Relaxed structures: Fm-3m KF(100) on I-42d CuGaS2(101)

7 cells of KF(100) on 3 of CuGaS2(101), with [001] along [010]; the film is strained by +0.5% and −4.7% in the plane and +1.0% along its normal. The learned potential PET-MAD placed the film on the substrate, for up to three pairs of terminations. DFT then relaxed up to 6 Å on each side of the interface, with the rest of the substrate held and the rest of the film rigid, and the same atoms of each slab alone.

The interface (30 Cu, 49 F, 30 Ga, 49 K and 60 S atoms), relaxed in r2SCAN+rVV10:
218
Lattice="5.3055 0 0 -2.6528 17.5959 0 0 0 56" pbc="T T F"
S 3.98 5.031 7.25
S 1.327 10.896 7.25
S -1.326 16.762 7.25
S 1.266 2.735 8.237
S 3.919 8.601 8.237
S 1.266 14.466 8.237
Ga 2.272 0.771 8.375
Ga -0.381 6.636 8.375
Ga 2.272 12.501 8.375
Ga 2.645 4.394 8.929
Ga -0.008 10.259 8.929
Ga 2.645 16.124 8.929
S 4.054 0.371 9.658
S 1.401 6.236 9.658
S -1.252 12.102 9.658
Cu 0.099 2.175 10.118
Cu 2.752 8.04 10.118
Cu 0.099 13.906 10.118
S 3.967 3.873 10.76
S 1.314 9.738 10.76
S -1.339 15.604 10.76
Cu -0.033 5.646 11.341
Cu 2.62 11.511 11.341
Cu -0.033 17.377 11.341
S 1.327 1.569 11.952
S 3.98 7.435 11.952
S 1.327 13.3 11.952
Ga 2.653 3.332 12.542
Ga 0 9.197 12.542
Ga 2.653 15.063 12.542
S 1.324 5.098 13.133
S -1.329 10.964 13.133
S 1.324 16.829 13.133
Ga 0 0.999 13.725
Ga 2.653 6.865 13.725
Ga 0 12.73 13.725
S 3.979 2.767 14.318
S 1.326 8.632 14.318
S -1.326 14.497 14.318
Cu 0 4.532 14.908
Cu 2.653 10.397 14.908
Cu 0 16.262 14.908
S 1.329 0.433 15.499
S 3.982 6.298 15.499
S 1.329 12.164 15.499
Cu 2.653 2.199 16.091
Cu 0 8.065 16.091
Cu 2.653 13.93 16.091
S 1.326 3.964 16.68
S -1.326 9.83 16.68
S 1.326 15.695 16.68
Ga 2.653 5.732 17.273
Ga 0 11.597 17.273
Ga 2.653 17.462 17.273
S 3.977 1.633 17.865
S 1.324 7.498 17.865
S -1.329 13.363 17.865
Ga 0 3.399 18.456
Ga 2.653 9.264 18.456
Ga 0 15.13 18.456
S 3.979 5.166 19.05
S 1.326 11.032 19.05
S -1.326 16.897 19.05
Cu 2.653 1.066 19.64
Cu 0 6.931 19.64
Cu 2.653 12.797 19.64
S 1.329 2.832 20.231
S 3.982 8.698 20.231
S 1.329 14.563 20.231
Cu 2.653 4.599 20.822
Cu 0 10.464 20.822
Cu 2.653 16.329 20.822
S 3.979 0.499 21.412
S 1.326 6.364 21.412
S -1.326 12.229 21.412
Ga 0 2.266 22.005
Ga 2.653 8.131 22.005
Ga 0 13.997 22.005
S 3.977 4.032 22.597
S 1.324 9.898 22.597
S -1.329 15.763 22.597
Ga 0 5.798 23.188
Ga 2.653 11.664 23.188
Ga 0 17.529 23.188
S 1.326 1.701 23.782
S 3.979 7.566 23.782
S 1.326 13.431 23.782
Cu 2.653 3.466 24.371
Cu 0 9.331 24.371
Cu 2.653 15.196 24.371
S 1.344 16.969 24.947
S 1.336 5.238 24.96
S -1.328 11.09 24.965
Cu 0 1.142 25.555
Cu 2.654 7.009 25.565
Cu 0.01 12.842 25.553
S 3.99 2.912 26.131
S 1.311 8.766 26.15
S -1.312 14.617 26.116
Ga 0.005 4.675 26.735
Ga 2.662 10.49 26.749
Ga 0.014 16.373 26.7
S 1.382 0.584 27.277
S 4.012 6.464 27.315
S 1.365 12.303 27.305
Ga 2.744 2.324 27.969
Ga 0.08 8.205 28.012
Ga 2.754 14.02 27.962
S 1.421 4.16 28.502
S -1.309 9.992 28.549
S 1.446 15.882 28.452
Cu 5.048 0.36 28.716
Cu -0.288 12.026 28.732
Cu 2.376 6.242 28.764
Cu -0.037 14.703 29.408
Cu -0.02 2.945 29.499
S 3.676 1.634 29.891
S 1.054 7.581 29.902
S -1.606 13.391 29.902
Cu 2.612 9.124 29.992
F 2.721 9.632 31.951
K 0.016 9.615 32.468
K -0.038 4.654 32.667
K 2.61 12.17 32.697
K 2.58 17.189 32.654
F -0.021 2.133 32.797
K 2.599 2.106 32.824
F 2.613 4.637 32.774
K 2.615 7.107 32.781
F -0.028 12.092 32.81
K -0.087 14.652 32.803
F -0.074 17.164 32.791
F 2.548 14.663 32.871
F -0.068 7.175 32.96
F -0.013 9.64 35.295
K -0.042 2.096 35.416
F -0.037 4.614 35.394
K 2.616 4.616 35.402
F 2.612 7.159 35.416
K 2.638 9.638 35.438
F 2.618 12.115 35.37
K -0.035 12.151 35.409
F -0.059 14.653 35.444
K 2.596 14.668 35.438
K -0.051 17.178 35.401
F 2.601 17.179 35.387
F 2.613 2.105 35.452
K -0.038 7.117 35.471
F -0.037 2.095 38.079
K 2.615 2.095 38.079
K -0.037 4.609 38.079
F 2.615 4.609 38.079
F -0.037 7.122 38.079
K 2.615 7.122 38.079
K -0.037 9.636 38.079
F 2.615 9.636 38.079
F -0.037 12.15 38.079
K 2.615 12.15 38.079
K -0.037 14.663 38.079
F 2.615 14.663 38.079
F -0.037 17.177 38.079
K 2.615 17.177 38.079
K -0.037 2.095 40.744
F 2.615 2.095 40.744
F -0.037 4.609 40.744
K 2.615 4.609 40.744
K -0.037 7.122 40.744
F 2.615 7.122 40.744
F -0.037 9.636 40.744
K 2.615 9.636 40.744
K -0.037 12.15 40.744
F 2.615 12.15 40.744
F -0.037 14.663 40.744
K 2.615 14.663 40.744
K -0.037 17.177 40.744
F 2.615 17.177 40.744
F -0.037 2.095 43.41
K 2.615 2.095 43.41
K -0.037 4.609 43.41
F 2.615 4.609 43.41
F -0.037 7.122 43.41
K 2.615 7.122 43.41
K -0.037 9.636 43.41
F 2.615 9.636 43.41
F -0.037 12.15 43.41
K 2.615 12.15 43.41
K -0.037 14.663 43.41
F 2.615 14.663 43.41
F -0.037 17.177 43.41
K 2.615 17.177 43.41
K -0.028 2.102 46.077
F 2.616 2.102 46.085
F -0.036 4.616 46.085
K 2.625 4.615 46.077
K -0.028 7.129 46.077
F 2.616 7.13 46.085
F -0.037 9.643 46.085
K 2.625 9.643 46.077
K -0.028 12.156 46.077
F 2.616 12.157 46.085
F -0.036 14.671 46.085
K 2.625 14.67 46.077
K -0.028 17.184 46.077
F 2.616 17.185 46.085
F -0.039 2.094 48.723
K 2.615 2.094 48.746
K -0.038 4.608 48.746
F 2.614 4.608 48.723
F -0.039 7.122 48.723
K 2.615 7.122 48.746
K -0.038 9.635 48.746
F 2.614 9.635 48.723
F -0.039 12.149 48.723
K 2.615 12.149 48.746
K -0.038 14.663 48.746
F 2.614 14.663 48.723
F -0.039 17.177 48.723
K 2.615 17.176 48.746

The strained slab of Fm-3m KF(100) alone (49 F and 49 K atoms), relaxed in r2SCAN+rVV10:
98
Lattice="5.3055 0 0 -2.6528 17.5959 0 0 0 30.24" pbc="T T F"
F -0.041 2.094 7.147
K 2.615 2.094 7.135
K -0.041 4.609 7.111
F 2.61 4.606 7.139
F -0.041 7.122 7.142
K 2.614 7.122 7.119
K -0.041 9.636 7.122
F 2.608 9.636 7.143
F -0.046 12.148 7.142
K 2.607 12.15 7.12
K -0.043 14.662 7.123
F 2.606 14.662 7.144
F -0.044 17.175 7.14
K 2.613 17.175 7.112
K -0.036 2.092 9.8
F 2.615 2.092 9.792
F -0.042 4.608 9.789
K 2.613 4.606 9.802
K -0.037 7.12 9.798
F 2.613 7.121 9.786
F -0.04 9.633 9.79
K 2.615 9.636 9.797
K -0.038 12.146 9.802
F 2.612 12.151 9.79
F -0.041 14.661 9.794
K 2.617 14.665 9.802
K -0.036 17.174 9.795
F 2.614 17.175 9.79
F -0.035 2.091 12.463
K 2.618 2.091 12.463
K -0.035 4.605 12.463
F 2.618 4.605 12.463
F -0.035 7.118 12.463
K 2.618 7.118 12.463
K -0.035 9.632 12.463
F 2.618 9.632 12.463
F -0.035 12.146 12.463
K 2.617 12.146 12.463
K -0.035 14.659 12.463
F 2.618 14.659 12.463
F -0.035 17.173 12.463
K 2.617 17.173 12.463
K -0.035 2.091 15.128
F 2.618 2.091 15.128
F -0.035 4.605 15.128
K 2.618 4.605 15.128
K -0.035 7.118 15.128
F 2.618 7.118 15.128
F -0.035 9.632 15.128
K 2.618 9.632 15.128
K -0.035 12.146 15.128
F 2.617 12.146 15.128
F -0.035 14.659 15.128
K 2.618 14.659 15.128
K -0.035 17.173 15.128
F 2.617 17.173 15.128
F -0.035 2.091 17.793
K 2.618 2.091 17.793
K -0.035 4.605 17.793
F 2.618 4.605 17.793
F -0.035 7.118 17.793
K 2.618 7.118 17.793
K -0.035 9.632 17.793
F 2.618 9.632 17.793
F -0.035 12.146 17.793
K 2.617 12.146 17.793
K -0.035 14.659 17.793
F 2.618 14.659 17.793
F -0.035 17.173 17.793
K 2.617 17.173 17.793
K -0.026 2.098 20.461
F 2.618 2.099 20.468
F -0.034 4.612 20.468
K 2.627 4.611 20.461
K -0.026 7.125 20.461
F 2.618 7.126 20.468
F -0.034 9.64 20.468
K 2.627 9.639 20.461
K -0.026 12.152 20.461
F 2.618 12.153 20.468
F -0.034 14.667 20.468
K 2.627 14.666 20.461
K -0.026 17.18 20.461
F 2.618 17.181 20.468
F -0.037 2.091 23.107
K 2.617 2.09 23.129
K -0.036 4.604 23.129
F 2.616 4.604 23.107
F -0.037 7.118 23.107
K 2.617 7.118 23.129
K -0.036 9.631 23.129
F 2.616 9.632 23.107
F -0.037 12.145 23.107
K 2.617 12.145 23.129
K -0.036 14.659 23.129
F 2.616 14.659 23.107
F -0.037 17.173 23.107
K 2.617 17.172 23.129

The interface (30 Cu, 49 F, 30 Ga, 49 K and 60 S atoms), relaxed in r2SCAN+rVV10:
218
Lattice="5.3055 0 0 -2.6528 17.5959 0 0 0 56" pbc="T T F"
S 3.659 1.563 7.232
S 1.006 7.428 7.232
S -1.647 13.293 7.232
Cu 5.232 0.267 7.786
Cu 2.58 6.132 7.786
Cu -0.073 11.998 7.786
Cu -0.305 2.854 8.438
Cu 2.348 8.719 8.438
Cu -0.305 14.585 8.438
S 4.074 4.95 8.738
S 1.422 10.816 8.738
S -1.231 16.681 8.738
Ga 2.738 0.956 9.189
Ga 0.085 6.821 9.189
Ga 2.738 12.686 9.189
S 1.361 2.685 9.895
S 4.013 8.55 9.895
S 1.361 14.416 9.895
Ga 2.645 4.486 10.484
Ga -0.008 10.351 10.484
Ga 2.645 16.216 10.484
S 3.971 0.38 11.069
S 1.318 6.245 11.069
S -1.335 12.111 11.069
Cu 0.001 2.138 11.646
Cu 2.654 8.004 11.646
Cu 0.001 13.869 11.646
S 3.982 3.899 12.245
S 1.329 9.764 12.245
S -1.324 15.629 12.245
Cu 0 5.665 12.837
Cu 2.653 11.53 12.837
Cu 0 17.395 12.837
S 1.326 1.565 13.426
S 3.979 7.43 13.426
S 1.326 13.295 13.426
Ga 2.653 3.332 14.02
Ga 0 9.197 14.02
Ga 2.653 15.063 14.02
S 1.324 5.098 14.611
S -1.329 10.964 14.611
S 1.324 16.829 14.611
Ga 0 0.999 15.203
Ga 2.653 6.865 15.203
Ga 0 12.73 15.203
S 3.979 2.767 15.796
S 1.326 8.632 15.796
S -1.326 14.497 15.796
Cu 0 4.532 16.386
Cu 2.653 10.397 16.386
Cu 0 16.262 16.386
S 1.329 0.433 16.977
S 3.982 6.298 16.977
S 1.329 12.164 16.977
Cu 2.653 2.199 17.569
Cu 0 8.065 17.569
Cu 2.653 13.93 17.569
S 1.326 3.964 18.158
S -1.326 9.83 18.158
S 1.326 15.695 18.158
Ga 2.653 5.732 18.752
Ga 0 11.597 18.752
Ga 2.653 17.462 18.752
S 3.977 1.633 19.343
S 1.324 7.498 19.343
S -1.329 13.363 19.343
Ga 0 3.399 19.935
Ga 2.653 9.264 19.935
Ga 0 15.13 19.935
S 3.979 5.166 20.528
S 1.326 11.032 20.528
S -1.326 16.897 20.528
Cu 2.653 1.066 21.118
Cu 0 6.931 21.118
Cu 2.653 12.797 21.118
S 1.329 2.832 21.709
S 3.982 8.698 21.709
S 1.329 14.563 21.709
Cu 2.653 4.599 22.3
Cu 0 10.464 22.3
Cu 2.653 16.329 22.3
S 3.979 0.499 22.89
S 1.326 6.364 22.89
S -1.326 12.229 22.89
Ga 0 2.266 23.483
Ga 2.653 8.131 23.483
Ga 0 13.997 23.483
S 3.977 4.032 24.075
S 1.324 9.898 24.075
S -1.329 15.763 24.075
Ga 0.016 5.783 24.672
Ga 2.66 11.659 24.658
Ga -0.009 17.546 24.667
S 1.309 1.699 25.276
S 3.98 7.547 25.26
S 1.333 13.419 25.256
Cu 2.661 3.453 25.871
Cu -0.012 9.327 25.863
Cu 2.635 15.211 25.869
S 1.318 5.221 26.449
S -1.335 11.107 26.439
S 1.302 16.977 26.439
Cu 0.016 1.112 27.083
Cu 2.724 6.921 27.09
Cu 0.076 12.809 27.079
S 1.415 8.747 27.544
S -1.233 14.628 27.54
S 3.966 2.87 27.653
Ga -0.013 4.655 28.242
Ga 2.646 10.598 28.254
Ga -0.041 16.523 28.259
Ga -0.372 8.33 28.8
Ga 2.266 14.221 28.755
S 1.241 0.565 28.93
S 3.938 6.37 28.949
S 1.268 12.256 28.953
Ga 2.493 2.41 29.348
S -1.294 9.973 29.913
S 1.351 15.841 29.887
S 1.261 4.148 29.98
F 3.16 1.998 31.045
K 0.126 2.027 32.265
K -0.041 12.043 32.594
K -0.005 17.032 32.597
K -0.042 6.988 32.707
K 2.671 4.572 32.758
K 2.613 9.547 32.801
F 2.612 12.093 32.769
K 2.58 14.605 32.804
F 2.66 17.213 32.848
F 2.607 7.006 32.855
F -0.01 9.502 32.858
F -0.092 14.589 32.891
F -0.043 4.408 32.966
F -0.006 2.007 35.319
F -0.026 17.14 35.304
F 2.621 4.474 35.393
F -0.048 7.021 35.42
K 2.606 7.037 35.442
K -0.042 9.555 35.435
F -0.046 12.07 35.396
K 2.607 12.065 35.392
K -0.059 14.575 35.45
K 2.626 17.093 35.412
K 2.643 2.003 35.529
K -0.029 4.524 35.479
F 2.612 9.545 35.461
F 2.591 14.595 35.453
K -0.039 2.009 38.096
F 2.614 2.009 38.096
F -0.039 4.522 38.096
K 2.614 4.522 38.096
K -0.039 7.036 38.096
F 2.614 7.036 38.096
F -0.039 9.55 38.096
K 2.614 9.55 38.096
K -0.039 12.064 38.096
F 2.614 12.064 38.096
F -0.039 14.577 38.096
K 2.614 14.577 38.096
K -0.039 17.091 38.096
F 2.614 17.091 38.096
F -0.039 2.009 40.761
K 2.614 2.009 40.761
K -0.039 4.522 40.761
F 2.614 4.522 40.761
F -0.039 7.036 40.761
K 2.614 7.036 40.761
K -0.039 9.55 40.761
F 2.614 9.55 40.761
F -0.039 12.064 40.761
K 2.614 12.064 40.761
K -0.039 14.577 40.761
F 2.614 14.577 40.761
F -0.039 17.091 40.761
K 2.614 17.091 40.761
K -0.039 2.009 43.426
F 2.614 2.009 43.426
F -0.039 4.522 43.426
K 2.614 4.522 43.426
K -0.039 7.036 43.426
F 2.614 7.036 43.426
F -0.039 9.55 43.426
K 2.614 9.55 43.426
K -0.039 12.064 43.426
F 2.614 12.064 43.426
F -0.039 14.577 43.426
K 2.614 14.577 43.426
K -0.039 17.091 43.426
F 2.614 17.091 43.426
F -0.038 2.016 46.101
K 2.623 2.015 46.093
K -0.029 4.529 46.093
F 2.615 4.53 46.101
F -0.038 7.044 46.101
K 2.623 7.043 46.093
K -0.029 9.556 46.093
F 2.615 9.557 46.101
F -0.038 12.071 46.101
K 2.623 12.07 46.093
K -0.029 14.584 46.093
F 2.615 14.585 46.101
F -0.038 17.099 46.101
K 2.623 17.098 46.093
F 2.612 2.008 48.74
F -0.041 4.522 48.74
F 2.612 7.036 48.74
F -0.041 9.55 48.74
F 2.612 12.063 48.74
F -0.041 14.577 48.74
F 2.612 17.091 48.74
K -0.039 2.008 48.762
K 2.614 4.522 48.762
K -0.039 7.035 48.762
K 2.613 9.549 48.762
K -0.039 12.063 48.762
K 2.614 14.577 48.762
K -0.039 17.09 48.762
